Relaxed structures from a DFT study of SiH(NMe2)3 adsorbed on bare θ-TaN(0001), ending in Ta

They can include metastable forms and reference structures, such as a clean host or a free molecule. Learned potentials proposed many of the starting structures, and made any amorphous part.

A slab (C6H19N39SiTa48), relaxed in r2SCAN+rVV10 with the first 36 atoms held:
113
Lattice="10.1499 0 0 -5.0749 8.79 0 0 0 30" pbc="T T F"
Ta 0 0 5
Ta 5.075 0 5
Ta 2.537 1.465 5
Ta 7.612 1.465 5
Ta 0 2.93 5
Ta 5.075 2.93 5
Ta -2.537 4.395 5
Ta 2.537 4.395 5
Ta 0 5.86 5
Ta 5.075 5.86 5
Ta -2.537 7.325 5
Ta 2.537 7.325 5
N 3.383 0 6.44
N 8.458 0 6.44
N 0.846 1.465 6.44
N 5.921 1.465 6.44
N -1.692 2.93 6.44
N 3.383 2.93 6.44
N 0.846 4.395 6.44
N 5.921 4.395 6.44
N -1.692 5.86 6.44
N 3.383 5.86 6.44
N -4.229 7.325 6.44
N 0.846 7.325 6.44
Ta 0 0 7.88
Ta 5.075 0 7.88
Ta 2.537 1.465 7.88
Ta 7.612 1.465 7.88
Ta 0 2.93 7.88
Ta 5.075 2.93 7.88
Ta -2.537 4.395 7.88
Ta 2.537 4.395 7.88
Ta 0 5.86 7.88
Ta 5.075 5.86 7.88
Ta -2.537 7.325 7.88
Ta 2.537 7.325 7.88
N 0.842 1.461 9.321
N 5.923 1.464 9.317
N 3.382 2.932 9.317
N 8.457 2.927 9.319
N 0.847 4.395 9.319
N 5.92 4.399 9.321
N -1.693 5.861 9.319
N 3.385 5.863 9.327
N 0.85 7.323 9.321
N 5.915 7.324 9.328
N -1.694 8.787 9.317
N 3.386 8.785 9.327
Ta 2.534 1.461 10.756
Ta 7.615 1.458 10.768
Ta -0.002 2.926 10.762
Ta 5.074 2.934 10.756
Ta -2.539 4.398 10.763
Ta 2.54 4.4 10.768
Ta 0.004 5.86 10.762
Ta 5.073 5.863 10.787
Ta -2.545 7.325 10.769
Ta 2.542 7.324 10.787
Ta 0.004 8.788 10.757
Ta 5.072 8.786 10.787
N 0.847 1.467 12.183
N 5.915 1.47 12.155
N 3.378 2.923 12.155
N 8.453 2.927 12.167
N 0.848 4.391 12.167
N 5.922 4.389 12.184
N -1.692 5.862 12.166
N 3.385 5.865 12.213
N 0.841 7.324 12.184
N 5.912 7.323 12.213
N -1.685 8.788 12.156
N 3.388 8.782 12.213
Ta 5.038 0.009 13.612
Ta 2.566 1.488 13.608
Ta 7.604 1.501 13.637
Ta 5.082 2.89 13.61
Ta 0.02 2.953 13.629
Ta 2.506 4.373 13.636
Ta 7.622 4.363 13.632
Ta -0.034 5.866 13.63
Ta -2.502 7.306 13.64
Ta 0.041 0.023 13.743
Ta 5.074 5.809 13.744
Ta 2.497 7.351 13.742
H 7.618 0.93 15.979
H 2.996 4.669 15.975
N 4.929 5.578 16.013
H -3.008 7.566 15.958
N 2.365 7.591 16.01
N -4.762 8.785 16.012
Si 4.223 7.317 16.053
H 6.023 0.306 16.422
H 2.329 0.472 16.401
H -0.918 1.692 16.409
H 4.334 3.595 16.41
H 1.513 5.671 16.392
H -3.134 5.796 16.41
C 7.098 0.134 16.529
C 3.945 4.612 16.523
C -3.43 8.415 16.513
C -0.058 1.176 16.822
H 0.776 1.884 16.79
H 6.331 4.237 16.805
C 6.138 5.314 16.827
C 1.531 6.671 16.816
H 0.501 7.039 16.793
H 7.379 0.23 17.589
H 3.721 4.799 17.585
H 4.216 7.315 17.598
H -3.473 8.12 17.572
H -0.248 0.884 17.864
H 5.979 5.633 17.866
H 1.884 6.641 17.856

A slab (C6H19N39SiTa48), relaxed in r2SCAN+rVV10 with the first 36 atoms held:
113
Lattice="10.1499 0 0 -5.0749 8.79 0 0 0 30" pbc="T T F"
Ta 0 0 5
Ta 5.075 0 5
Ta 2.537 1.465 5
Ta 7.612 1.465 5
Ta 0 2.93 5
Ta 5.075 2.93 5
Ta -2.537 4.395 5
Ta 2.537 4.395 5
Ta 0 5.86 5
Ta 5.075 5.86 5
Ta -2.537 7.325 5
Ta 2.537 7.325 5
N 3.383 0 6.44
N 8.458 0 6.44
N 0.846 1.465 6.44
N 5.921 1.465 6.44
N -1.692 2.93 6.44
N 3.383 2.93 6.44
N 0.846 4.395 6.44
N 5.921 4.395 6.44
N -1.692 5.86 6.44
N 3.383 5.86 6.44
N -4.229 7.325 6.44
N 0.846 7.325 6.44
Ta 0 0 7.88
Ta 5.075 0 7.88
Ta 2.537 1.465 7.88
Ta 7.612 1.465 7.88
Ta 0 2.93 7.88
Ta 5.075 2.93 7.88
Ta -2.537 4.395 7.88
Ta 2.537 4.395 7.88
Ta 0 5.86 7.88
Ta 5.075 5.86 7.88
Ta -2.537 7.325 7.88
Ta 2.537 7.325 7.88
N 8.456 0.002 9.319
N 0.843 1.468 9.319
N 5.922 1.467 9.32
N -1.694 2.934 9.333
N 3.387 2.929 9.317
N 0.843 4.393 9.32
N 5.926 4.394 9.33
N -1.695 5.853 9.328
N 3.385 5.859 9.318
N 0.843 7.322 9.318
N 5.92 7.322 9.318
N -1.692 8.786 9.318
Ta 10.148 0.002 10.758
Ta 2.536 1.463 10.756
Ta 7.612 1.47 10.777
Ta -0.003 2.933 10.776
Ta 5.079 2.934 10.771
Ta -2.538 4.395 10.807
Ta 2.542 4.393 10.757
Ta -0.003 5.853 10.77
Ta 5.077 5.859 10.769
Ta -2.541 7.318 10.766
Ta 2.535 7.326 10.757
Ta 0 8.786 10.757
N 0.848 1.472 12.171
N 5.896 1.465 12.171
N -1.681 2.93 12.234
N 3.391 2.919 12.166
N 0.858 4.39 12.175
N 5.917 4.404 12.22
N -1.685 5.863 12.208
N 3.377 5.861 12.164
N 0.843 7.317 12.172
N 5.912 7.336 12.17
N -1.698 8.779 12.164
N 3.388 8.774 12.161
Ta 10.137 0.005 13.619
Ta 7.61 1.436 13.635
Ta 2.55 1.454 13.616
Ta 2.555 4.395 13.605
Ta 0.007 5.869 13.641
Ta 2.536 7.319 13.629
Ta -2.537 7.383 13.636
Ta 0.006 8.778 13.629
Ta 0.088 2.919 13.711
Ta 5.044 2.852 13.653
Ta 5.06 5.911 13.671
Ta -2.553 4.434 13.807
N 5.991 5.134 15.414
H 4.638 3.407 15.647
H -1.916 4.349 15.601
Si 8.42 2.727 15.743
N 0.041 3.065 16.043
H -2.938 6.832 15.955
C 5.281 4.128 16.216
H -0.069 5.189 16.182
H 1.559 4.498 16.368
C 6.55 6.078 16.405
H 6.7 0.609 16.483
H 0.337 1.015 16.485
H 1.8 2.013 16.561
C 0.498 4.346 16.598
C 0.726 1.989 16.782
H 5.969 3.558 16.844
H 4.521 4.62 16.84
H 5.742 6.613 16.916
H -2.993 5.537 17.144
N 7.786 2.222 17.268
C 6.86 1.12 17.434
H 0.377 4.372 17.69
H 5.883 1.465 17.807
H 0.574 2.12 17.862
H 7.257 0.393 18.155
H -1.465 3.783 18.354
C 8.055 2.908 18.513
H 7.12 3.254 18.98
H 8.557 2.251 19.237

A slab (C6H19N39SiTa48), relaxed in r2SCAN+rVV10 with the first 36 atoms held:
113
Lattice="10.1499 0 0 -5.0749 8.79 0 0 0 30" pbc="T T F"
Ta 0 0 5
Ta 5.075 0 5
Ta 2.537 1.465 5
Ta 7.612 1.465 5
Ta 0 2.93 5
Ta 5.075 2.93 5
Ta -2.537 4.395 5
Ta 2.537 4.395 5
Ta 0 5.86 5
Ta 5.075 5.86 5
Ta -2.537 7.325 5
Ta 2.537 7.325 5
N 3.383 0 6.44
N 8.458 0 6.44
N 0.846 1.465 6.44
N 5.921 1.465 6.44
N -1.692 2.93 6.44
N 3.383 2.93 6.44
N 0.846 4.395 6.44
N 5.921 4.395 6.44
N -1.692 5.86 6.44
N 3.383 5.86 6.44
N -4.229 7.325 6.44
N 0.846 7.325 6.44
Ta 0 0 7.88
Ta 5.075 0 7.88
Ta 2.537 1.465 7.88
Ta 7.612 1.465 7.88
Ta 0 2.93 7.88
Ta 5.075 2.93 7.88
Ta -2.537 4.395 7.88
Ta 2.537 4.395 7.88
Ta 0 5.86 7.88
Ta 5.075 5.86 7.88
Ta -2.537 7.325 7.88
Ta 2.537 7.325 7.88
N 8.456 0 9.321
N 0.845 1.464 9.32
N 5.919 1.468 9.324
N -1.693 2.932 9.325
N 3.387 2.931 9.325
N 0.846 4.396 9.323
N 5.921 4.396 9.332
N -1.692 5.856 9.326
N 3.387 5.858 9.325
N 0.843 7.324 9.321
N 5.919 7.319 9.323
N -1.694 8.788 9.317
Ta 5.071 0.001 10.758
Ta 2.538 1.463 10.759
Ta 7.612 1.468 10.767
Ta -0.001 2.931 10.765
Ta 5.079 2.933 10.784
Ta 2.542 4.396 10.768
Ta 7.611 4.395 10.781
Ta -0.001 5.859 10.767
Ta 5.078 5.857 10.784
Ta -2.541 7.32 10.762
Ta 2.538 7.324 10.762
Ta 5.071 8.785 10.759
N 8.448 0.004 12.178
N 0.845 1.444 12.162
N 5.932 1.452 12.178
N 3.372 2.931 12.182
N 8.457 2.93 12.195
N 0.854 4.399 12.186
N 5.934 4.403 12.237
N -1.69 5.854 12.202
N 3.383 5.866 12.188
N 0.84 7.328 12.178
N 5.91 7.324 12.183
N -1.698 8.786 12.168
Ta 5.087 0.015 13.619
Ta 10.143 0.001 13.625
Ta 2.534 1.435 13.623
Ta 7.599 1.454 13.642
Ta 0.042 2.859 13.618
Ta 2.527 4.402 13.636
Ta 0.033 5.868 13.646
Ta 2.501 7.329 13.628
Ta -2.56 7.359 13.626
Ta 5.094 2.939 13.659
Ta -2.504 4.405 13.733
Ta 5.014 5.926 13.751
H -0.702 4.283 14.539
H 3.384 2.894 14.732
C -1.798 6.013 15.367
H -2.219 6.999 15.715
Si 5.941 4.323 15.841
H -0.751 6.06 15.774
N -2.446 4.841 15.971
N 4.944 5.831 16.1
H 3.205 4.594 16.233
H 5.254 1.544 16.332
H 2.92 6.334 16.447
H -0.58 4.021 16.543
H -3.713 7.264 16.629
H 4.79 7.88 16.552
C 3.614 5.514 16.66
C 5.406 7.019 16.843
C -1.595 4.125 16.938
H 8.152 3.129 17.105
C 5.344 1.969 17.334
N 5.686 3.373 17.258
H 3.682 5.372 17.746
H 6.118 1.402 17.873
H 4.39 1.824 17.86
H -1.558 4.673 17.885
H 5.29 6.865 17.923
H 6.162 5.001 18.506
C 5.855 3.957 18.573
H 6.627 3.421 19.144
H 4.926 3.91 19.158

A slab (C6H19N39SiTa48), relaxed in r2SCAN+rVV10 with the first 36 atoms held:
113
Lattice="10.1499 0 0 -5.0749 8.79 0 0 0 30" pbc="T T F"
Ta 0 0 5
Ta 5.075 0 5
Ta 2.537 1.465 5
Ta 7.612 1.465 5
Ta 0 2.93 5
Ta 5.075 2.93 5
Ta -2.537 4.395 5
Ta 2.537 4.395 5
Ta 0 5.86 5
Ta 5.075 5.86 5
Ta -2.537 7.325 5
Ta 2.537 7.325 5
N 3.383 0 6.44
N 8.458 0 6.44
N 0.846 1.465 6.44
N 5.921 1.465 6.44
N -1.692 2.93 6.44
N 3.383 2.93 6.44
N 0.846 4.395 6.44
N 5.921 4.395 6.44
N -1.692 5.86 6.44
N 3.383 5.86 6.44
N -4.229 7.325 6.44
N 0.846 7.325 6.44
Ta 0 0 7.88
Ta 5.075 0 7.88
Ta 2.537 1.465 7.88
Ta 7.612 1.465 7.88
Ta 0 2.93 7.88
Ta 5.075 2.93 7.88
Ta -2.537 4.395 7.88
Ta 2.537 4.395 7.88
Ta 0 5.86 7.88
Ta 5.075 5.86 7.88
Ta -2.537 7.325 7.88
Ta 2.537 7.325 7.88
N 8.459 -0.001 9.324
N 0.844 1.463 9.322
N 5.921 1.464 9.322
N 3.384 2.929 9.32
N 8.456 2.93 9.322
N 0.845 4.395 9.32
N 5.919 4.398 9.326
N -1.694 5.861 9.323
N 3.387 5.86 9.324
N 0.846 7.322 9.32
N 5.92 7.323 9.329
N -1.693 8.787 9.321
Ta 2.537 1.463 10.762
Ta 7.611 1.465 10.766
Ta -0.003 2.932 10.762
Ta 5.073 2.931 10.766
Ta 2.541 4.397 10.763
Ta 7.609 4.398 10.768
Ta 0 5.861 10.763
Ta 5.077 5.862 10.787
Ta -2.541 7.324 10.773
Ta 2.541 7.324 10.767
Ta -5.073 8.788 10.777
Ta -0.002 8.786 10.764
N 3.38 0 12.179
N 0.856 1.478 12.173
N 5.913 1.462 12.182
N 3.378 2.924 12.175
N 8.452 2.931 12.181
N 0.85 4.395 12.173
N 5.913 4.394 12.194
N -1.692 5.866 12.201
N 3.388 5.857 12.19
N -4.226 7.322 12.227
N 0.853 7.316 12.177
N 3.365 8.787 12.184
Ta -0.009 0.016 13.633
Ta 5.095 0.008 13.628
Ta 2.561 1.473 13.63
Ta 7.61 1.464 13.64
Ta 0.024 2.925 13.626
Ta 5.066 2.926 13.634
Ta 2.518 4.373 13.629
Ta 7.596 4.398 13.633
Ta 0.023 5.848 13.637
Ta 2.511 7.324 13.642
Ta -2.502 7.338 13.7
Ta 5.008 5.841 13.76
H -0.846 1.473 14.677
H 6.754 2.947 14.683
C -1.723 5.835 15.317
H -2.15 4.87 15.703
H -0.665 5.796 15.713
Si -4.161 7.513 15.825
N -2.377 7.007 15.913
N 4.988 6.008 16.112
H 3.258 7.253 16.185
H -0.499 7.876 16.32
H 0.586 1.574 16.389
H 2.965 5.518 16.484
H 4.874 3.956 16.571
H 6.502 4.626 16.699
C 3.656 6.347 16.66
C -1.486 7.779 16.793
C 5.454 4.835 16.876
H -1.89 8.777 16.942
N -4.34 8.464 17.258
C 0.61 1.11 17.373
H 3.725 6.542 17.738
H -1.374 7.276 17.76
H -0.306 1.387 17.913
H 1.463 1.533 17.924
H 5.301 4.992 17.95
H 6.206 6.783 18.466
C -4.168 7.845 18.558
H -3.333 8.311 19.102
H 5.084 7.956 19.181

A slab (C6H19N39SiTa48), relaxed in r2SCAN+rVV10 with the first 36 atoms held:
113
Lattice="10.1499 0 0 -5.0749 8.79 0 0 0 30" pbc="T T F"
Ta 0 0 5
Ta 5.075 0 5
Ta 2.537 1.465 5
Ta 7.612 1.465 5
Ta 0 2.93 5
Ta 5.075 2.93 5
Ta -2.537 4.395 5
Ta 2.537 4.395 5
Ta 0 5.86 5
Ta 5.075 5.86 5
Ta -2.537 7.325 5
Ta 2.537 7.325 5
N 3.383 0 6.44
N 8.458 0 6.44
N 0.846 1.465 6.44
N 5.921 1.465 6.44
N -1.692 2.93 6.44
N 3.383 2.93 6.44
N 0.846 4.395 6.44
N 5.921 4.395 6.44
N -1.692 5.86 6.44
N 3.383 5.86 6.44
N -4.229 7.325 6.44
N 0.846 7.325 6.44
Ta 0 0 7.88
Ta 5.075 0 7.88
Ta 2.537 1.465 7.88
Ta 7.612 1.465 7.88
Ta 0 2.93 7.88
Ta 5.075 2.93 7.88
Ta -2.537 4.395 7.88
Ta 2.537 4.395 7.88
Ta 0 5.86 7.88
Ta 5.075 5.86 7.88
Ta -2.537 7.325 7.88
Ta 2.537 7.325 7.88
N 3.38 0.003 9.322
N 8.457 -0.001 9.319
N 0.848 1.467 9.326
N 5.918 1.465 9.32
N -1.69 2.929 9.323
N 3.382 2.928 9.326
N 0.847 4.393 9.325
N 5.923 4.393 9.322
N -1.691 5.858 9.322
N 3.382 5.858 9.32
N -4.23 7.326 9.318
N 0.842 7.322 9.32
Ta 0.001 0.005 10.765
Ta 5.071 0 10.765
Ta 2.536 1.467 10.783
Ta 7.613 1.463 10.763
Ta 0.001 2.929 10.776
Ta 5.074 2.928 10.771
Ta -2.536 4.394 10.77
Ta 2.538 4.393 10.775
Ta 0.001 5.856 10.771
Ta 5.077 5.859 10.761
Ta -2.54 7.328 10.761
Ta 2.534 7.322 10.76
N 3.375 0.003 12.188
N 0.844 1.471 12.207
N 5.921 1.456 12.175
N 3.384 2.908 12.201
N 8.461 2.917 12.183
N 0.84 4.384 12.201
N 5.931 4.393 12.188
N -1.693 5.866 12.18
N 3.395 5.879 12.165
N 0.836 7.32 12.181
N 5.915 7.329 12.168
N 3.378 8.78 12.174
Ta 7.591 1.437 13.624
Ta 5.109 2.917 13.637
Ta 2.567 4.396 13.63
Ta 5.081 5.892 13.625
Ta -2.542 7.334 13.616
Ta 2.527 7.317 13.629
Ta -0.015 8.76 13.632
Ta 5.044 8.771 13.625
Ta -0.045 2.93 13.717
Ta -2.507 4.416 13.655
Ta -0.018 5.854 13.668
Ta 2.535 1.46 13.755
H 6.787 2.926 14.691
H 4.263 4.415 14.65
C -0.769 4.432 15.43
H -0.246 5.347 15.829
N -0.105 3.197 15.908
Si 1.728 3.318 15.862
H -1.788 4.471 15.871
N 2.357 1.591 16.085
H 0.622 0.361 16.16
H 3.129 5.803 16.404
H 8.224 2.338 16.514
H 4.266 2.448 16.476
H -2.924 8.332 16.49
H 4.199 0.678 16.558
C 1.593 0.471 16.652
C 3.658 1.6 16.793
C -0.926 2.525 16.922
H -0.504 1.569 17.206
N 2.162 4.174 17.3
C 2.92 5.403 17.397
H 1.433 0.596 17.733
H -1.014 3.16 17.81
H 3.503 1.666 17.877
H 3.878 5.242 17.914
H 2.36 6.164 17.958
H 1.289 2.698 18.526
C 1.801 3.658 18.605
H 1.134 4.35 19.141
H 2.691 3.51 19.234

A slab (C6H19N39SiTa48), relaxed in rev-vdW-DF2 with the first 36 atoms held:
113
Lattice="10.1844 0 0 -5.0922 8.8199 0 0 0 30.102" pbc="T T F"
Ta 0 0 5.017
Ta 5.092 0 5.017
Ta 2.546 1.47 5.017
Ta 7.638 1.47 5.017
Ta 0 2.94 5.017
Ta 5.092 2.94 5.017
Ta -2.546 4.41 5.017
Ta 2.546 4.41 5.017
Ta 0 5.88 5.017
Ta 5.092 5.88 5.017
Ta -2.546 7.35 5.017
Ta 2.546 7.35 5.017
N 3.394 0 6.462
N 8.487 0 6.462
N 0.849 1.47 6.462
N 5.941 1.47 6.462
N -1.698 2.94 6.462
N 3.395 2.94 6.462
N 0.849 4.41 6.462
N 5.941 4.41 6.462
N -1.698 5.88 6.462
N 3.394 5.88 6.462
N -4.243 7.35 6.462
N 0.849 7.35 6.462
Ta 0 0 7.907
Ta 5.092 0 7.907
Ta 2.546 1.47 7.907
Ta 7.638 1.47 7.907
Ta 0 2.94 7.907
Ta 5.092 2.94 7.907
Ta -2.546 4.41 7.907
Ta 2.546 4.41 7.907
Ta 0 5.88 7.907
Ta 5.092 5.88 7.907
Ta -2.546 7.35 7.907
Ta 2.546 7.35 7.907
N 0.845 1.466 9.353
N 5.943 1.469 9.35
N 3.394 2.942 9.35
N 8.486 2.938 9.351
N 0.85 4.41 9.351
N 5.94 4.414 9.353
N -1.699 5.881 9.351
N 3.397 5.884 9.36
N 0.853 7.348 9.353
N 5.935 7.349 9.36
N -1.699 8.818 9.35
N 3.398 8.815 9.36
Ta 2.543 1.467 10.793
Ta 7.641 1.463 10.804
Ta -0.002 2.937 10.798
Ta 5.091 2.945 10.794
Ta -2.548 4.413 10.799
Ta 2.55 4.415 10.804
Ta 0.004 5.88 10.798
Ta 5.09 5.884 10.823
Ta 2.551 7.349 10.823
Ta -2.554 7.351 10.805
Ta 0.004 8.819 10.794
Ta 5.089 8.816 10.823
N 0.85 1.472 12.226
N 5.936 1.474 12.197
N 3.391 2.935 12.197
N 8.482 2.938 12.205
N 0.851 4.406 12.205
N 5.942 4.406 12.227
N -1.697 5.883 12.205
N 0.847 7.349 12.226
N -1.692 8.818 12.197
N 3.397 5.887 12.255
N 5.931 7.349 12.255
N 3.401 8.812 12.255
Ta 5.054 0.007 13.658
Ta 2.574 1.495 13.654
Ta 7.63 1.508 13.675
Ta 5.102 2.902 13.656
Ta 0.018 2.964 13.669
Ta 2.515 4.389 13.673
Ta 7.649 4.379 13.673
Ta -0.032 5.885 13.671
Ta -2.51 7.33 13.677
Ta 0.036 0.023 13.785
Ta 5.094 5.836 13.787
Ta 2.51 7.371 13.785
N 0.284 0.046 16.064
H 7.515 0.889 16.082
H 3.111 4.597 16.084
N 5.007 5.599 16.064
Si 4.237 7.343 16.092
N 2.342 7.566 16.06
H -2.992 7.728 16.064
H 9.136 1.69 16.406
H 1.589 5.587 16.388
H -3.086 5.927 16.401
H 5.943 0.182 16.504
H 2.276 0.625 16.486
H 4.511 3.587 16.496
C 7.035 0.051 16.616
C 4.077 4.596 16.616
C -3.472 8.562 16.604
C -0.16 1.226 16.845
H 0.641 1.985 16.807
H 6.502 4.325 16.825
C 6.251 5.4 16.848
C 1.548 6.584 16.837
H 0.49 6.897 16.808
H 4.229 7.341 17.644
H 7.303 0.128 17.689
H 3.88 4.783 17.691
H -3.525 8.289 17.678
H -0.349 0.948 17.9
H 6.106 5.716 17.899
H 1.889 6.55 17.89

A slab (C6H19N39SiTa48), relaxed in vdW-DF2 with the first 36 atoms held:
113
Lattice="10.427 0 0 -5.2135 9.03 0 0 0 30.819" pbc="T T F"
Ta 0 0 5.137
Ta 5.214 0 5.137
Ta 2.606 1.505 5.137
Ta 7.82 1.505 5.137
Ta 0 3.01 5.137
Ta 5.214 3.01 5.137
Ta -2.606 4.515 5.137
Ta 2.606 4.515 5.137
Ta 0 6.02 5.137
Ta 5.213 6.02 5.137
Ta -2.606 7.525 5.137
Ta 2.606 7.525 5.137
N 3.475 0 6.616
N 8.689 0 6.616
N 0.869 1.505 6.616
N 6.083 1.505 6.616
N -1.738 3.01 6.616
N 3.475 3.01 6.616
N 0.869 4.515 6.616
N 6.083 4.515 6.616
N -1.738 6.02 6.616
N 3.475 6.02 6.616
N -4.345 7.525 6.616
N 0.869 7.525 6.616
Ta 0 0 8.095
Ta 5.214 0 8.095
Ta 2.606 1.505 8.095
Ta 7.82 1.505 8.095
Ta 0 3.01 8.095
Ta 5.214 3.01 8.095
Ta -2.606 4.515 8.095
Ta 2.606 4.515 8.095
Ta 0 6.02 8.095
Ta 5.213 6.02 8.095
Ta -2.606 7.525 8.095
Ta 2.606 7.525 8.095
N 0.866 1.499 9.576
N 6.084 1.503 9.571
N 3.475 3.011 9.571
N 8.689 3.007 9.571
N 0.87 4.515 9.57
N 6.079 4.519 9.576
N -1.74 6.021 9.57
N 3.478 6.025 9.584
N 0.874 7.525 9.576
N 6.076 7.524 9.584
N -1.74 9.028 9.571
N 3.478 9.024 9.584
Ta 2.603 1.501 11.051
Ta 7.824 1.498 11.06
Ta -0.001 3.005 11.051
Ta 5.212 3.015 11.052
Ta 2.61 4.521 11.059
Ta 7.817 4.519 11.052
Ta 0.005 6.021 11.051
Ta 5.209 6.026 11.092
Ta -2.615 7.525 11.06
Ta 2.614 7.525 11.092
Ta 0.005 9.029 11.052
Ta 5.209 9.022 11.092
N 0.868 1.503 12.513
N 6.081 1.51 12.476
N 3.469 3.006 12.476
N 8.683 3.013 12.475
N 0.868 4.507 12.475
N 6.082 4.515 12.515
N -1.732 6.02 12.475
N 3.48 6.027 12.549
N 0.869 7.524 12.515
N 6.071 7.524 12.549
N -1.733 9.025 12.477
N 3.481 9.02 12.549
Ta 2.626 1.539 13.988
Ta 7.792 1.536 13.992
Ta 0.018 3.046 13.985
Ta 5.235 2.973 13.989
Ta -2.584 4.476 13.989
Ta 2.59 4.478 13.989
Ta -0.044 6.016 13.986
Ta -2.565 7.523 13.991
Ta -0.043 9.027 13.992
Ta 0.021 0.045 14.162
Ta 5.245 5.979 14.163
Ta 2.556 7.522 14.164
N 0.05 0.166 16.538
N 5.34 5.882 16.538
N 2.427 7.483 16.538
Si 4.343 7.519 16.612
H 8.791 1.497 16.705
H 2.121 5.357 16.705
H -3.092 6.678 16.716
H 7.194 0.548 16.773
H 3.746 4.448 16.761
H -3.125 8.537 16.762
H -0.089 2.204 17.113
H 7.173 4.984 17.121
H 0.733 6.34 17.114
C 1.384 0.177 17.236
H 1.803 1.185 17.161
C -0.693 1.295 17.197
H 5.342 3.854 17.162
C 4.679 4.722 17.235
C 6.687 5.961 17.204
C 1.822 6.273 17.198
H 0.67 8.49 17.17
C 1.753 8.631 17.243
H 4.341 7.515 18.143
H 9.561 1.077 18.26
H 4.509 4.955 18.295
H 2.098 6.233 18.26
H 6.579 6.219 18.266
H 2.041 8.657 18.302
H -3.945 8.943 18.295

A slab (C6H19N39SiTa48), relaxed in rev-vdW-DF2 with the first 36 atoms held:
113
Lattice="10.1844 0 0 -5.0922 8.8199 0 0 0 30.102" pbc="T T F"
Ta 0 0 5.017
Ta 5.092 0 5.017
Ta 2.546 1.47 5.017
Ta 7.638 1.47 5.017
Ta 0 2.94 5.017
Ta 5.092 2.94 5.017
Ta -2.546 4.41 5.017
Ta 2.546 4.41 5.017
Ta 0 5.88 5.017
Ta 5.092 5.88 5.017
Ta -2.546 7.35 5.017
Ta 2.546 7.35 5.017
N 3.394 0 6.462
N 8.487 0 6.462
N 0.849 1.47 6.462
N 5.941 1.47 6.462
N -1.698 2.94 6.462
N 3.395 2.94 6.462
N 0.849 4.41 6.462
N 5.941 4.41 6.462
N -1.698 5.88 6.462
N 3.394 5.88 6.462
N -4.243 7.35 6.462
N 0.849 7.35 6.462
Ta 0 0 7.907
Ta 5.092 0 7.907
Ta 2.546 1.47 7.907
Ta 7.638 1.47 7.907
Ta 0 2.94 7.907
Ta 5.092 2.94 7.907
Ta -2.546 4.41 7.907
Ta 2.546 4.41 7.907
Ta 0 5.88 7.907
Ta 5.092 5.88 7.907
Ta -2.546 7.35 7.907
Ta 2.546 7.35 7.907
N 8.488 -0.001 9.356
N 0.847 1.468 9.354
N 5.941 1.47 9.354
N 3.396 2.94 9.353
N 8.485 2.941 9.353
N 0.848 4.41 9.351
N 5.939 4.413 9.357
N -1.7 5.881 9.354
N 3.399 5.88 9.356
N 0.849 7.348 9.352
N 5.94 7.348 9.361
N -1.699 8.817 9.353
Ta 2.545 1.467 10.799
Ta 7.637 1.47 10.802
Ta -0.004 2.941 10.799
Ta 5.091 2.941 10.803
Ta 2.549 4.411 10.8
Ta 7.635 4.413 10.804
Ta 0 5.88 10.798
Ta 5.094 5.882 10.823
Ta -2.55 7.35 10.807
Ta 2.55 7.348 10.803
Ta -5.09 8.818 10.814
Ta -0.002 8.816 10.8
N 3.391 -0.001 12.221
N 0.859 1.482 12.217
N 5.935 1.466 12.223
N 3.391 2.934 12.218
N 8.481 2.942 12.223
N 0.851 4.41 12.214
N 5.932 4.411 12.236
N -1.698 5.887 12.239
N 3.399 5.877 12.232
N 0.855 7.34 12.218
N 3.377 8.817 12.227
N -4.24 7.346 12.268
Ta -0.006 0.015 13.683
Ta 5.113 0.008 13.671
Ta 2.57 1.478 13.674
Ta 7.637 1.468 13.683
Ta 0.025 2.938 13.669
Ta 5.085 2.935 13.678
Ta 2.524 4.389 13.674
Ta 7.622 4.413 13.675
Ta 0.022 5.868 13.679
Ta 2.517 7.35 13.684
Ta -2.512 7.357 13.739
Ta 5.027 5.857 13.801
H -0.852 1.479 14.735
H 6.779 2.957 14.74
C -1.731 5.859 15.365
H -2.16 4.888 15.761
H -0.661 5.816 15.758
Si -4.182 7.562 15.876
N -2.38 7.042 15.957
N 5.002 6.031 16.151
H 3.267 7.286 16.218
H -0.489 7.916 16.346
H 0.481 1.566 16.476
H 2.965 5.54 16.518
H 4.881 3.974 16.634
H 6.525 4.64 16.738
C 3.665 6.372 16.699
C -1.479 7.817 16.831
C 5.472 4.86 16.927
H 3.207 0.002 16.987
N -4.342 8.489 17.342
C 0.521 1.095 17.466
H 3.729 6.57 17.785
H -1.355 7.31 17.805
H -0.429 1.308 17.996
H 1.341 1.576 18.038
H 5.333 5.03 18.009
H -3.843 6.809 18.53
C -4.142 7.86 18.637
H -3.341 8.376 19.203
H 5.127 7.898 19.259
